Relaxed structures: P43212 ZnP2(001) on I41/a CaMoO4(001)

1 cell of ZnP2(001) on 1 of CaMoO4(001), with [010] along [100]; the film is strained by +3.4% and +3.4% in the plane and −2.4% along its normal. The learned potential PET-MAD placed the film on the substrate, for up to three pairs of terminations. DFT then relaxed up to 6 Å on each side of the interface, with the rest of the substrate held and the rest of the film rigid, and the same atoms of each slab alone.

The interface (7 Ca, 7 Mo, 28 O, 16 P and 8 Zn atoms), relaxed in r2SCAN+rVV10:
66
Lattice="5.2092 0 0 0 5.2092 0 0 0 50.4" pbc="T T F"
O 4.327 1.164 6.809
O 0.876 4.057 6.807
Mo 5.205 0.004 7.782
Ca 2.602 2.605 7.836
O 1.283 0.893 8.686
O 3.923 4.317 8.685
O 3.955 1.758 9.621
O 1.255 3.451 9.624
Ca 2.603 0 10.559
Mo 0 2.604 10.564
O 0.802 1.357 11.535
O 4.406 3.852 11.535
O 3.404 1.343 12.445
O 1.805 3.866 12.445
Ca 0 0 13.413
Mo 2.605 2.605 13.413
O 1.343 1.805 14.381
O 3.866 3.404 14.381
O 3.866 0.799 15.271
O 1.343 4.41 15.271
Mo 2.605 0 16.239
Ca 0 2.605 16.239
O 1.805 1.262 17.207
O 3.404 3.947 17.207
O 4.41 1.262 18.097
O 0.799 3.947 18.097
Mo 0 0 19.065
Ca 2.605 2.605 19.065
O 1.262 0.799 20.033
O 3.947 4.41 20.033
O 3.956 1.803 20.933
O 1.238 3.418 20.915
Ca 2.609 0.004 21.898
Mo 5.207 2.613 21.897
O 0.836 1.367 22.851
O 4.355 3.829 22.877
O 1.732 3.926 23.697
O 3.438 1.265 23.794
Mo 2.548 2.605 24.61
Ca 0.013 5.2 24.697
O 1.312 1.876 25.577
O 3.724 3.389 25.687
P 0.713 4.721 27.594
Zn 4.227 3.089 27.696
P 4.935 1.077 28.737
P 2.307 3.858 28.873
P 3.239 0.271 29.996
Zn 1.504 1.973 30.122
Zn 4.021 4.486 31.981
P 0.529 2.776 32.109
P 4.881 1.079 33.311
P 2.144 3.698 33.274
P 1.283 0.185 34.474
Zn 3.013 1.893 34.611
Zn 0.316 4.597 36.457
P 3.82 2.879 36.591
P 4.737 1.258 37.751
P 2.118 3.732 37.788
P 1.228 2.117 38.952
Zn 2.937 0.388 39.091
Zn 0.406 3.076 40.931
P 3.905 4.765 41.053
P 2.305 3.829 42.218
P 4.701 1.29 42.278
Zn 1.574 0.675 43.146
P 3.236 2.27 43.572

The strained slab of P43212 ZnP2(001) alone (16 P and 8 Zn atoms), relaxed in r2SCAN+rVV10:
24
Lattice="5.2092 0 0 0 5.2092 0 0 0 30.24" pbc="T T F"
P 0.725 4.873 7.056
Zn 4.33 3.206 7.503
P 4.948 1.115 8.361
P 2.269 3.94 8.421
P 3.227 0.313 9.587
Zn 1.517 2.037 9.709
Zn 4.031 4.543 11.569
P 0.543 2.838 11.698
P 4.896 1.138 12.898
P 2.159 3.757 12.861
P 1.298 0.245 14.061
Zn 3.028 1.952 14.198
Zn 0.331 4.657 16.044
P 3.834 2.939 16.178
P 4.752 1.318 17.338
P 2.132 3.792 17.375
P 1.242 2.176 18.539
Zn 2.952 0.448 18.677
Zn 0.421 3.136 20.518
P 3.92 4.825 20.64
P 2.319 3.888 21.805
P 4.716 1.349 21.864
Zn 1.589 0.734 22.733
P 3.251 2.33 23.159
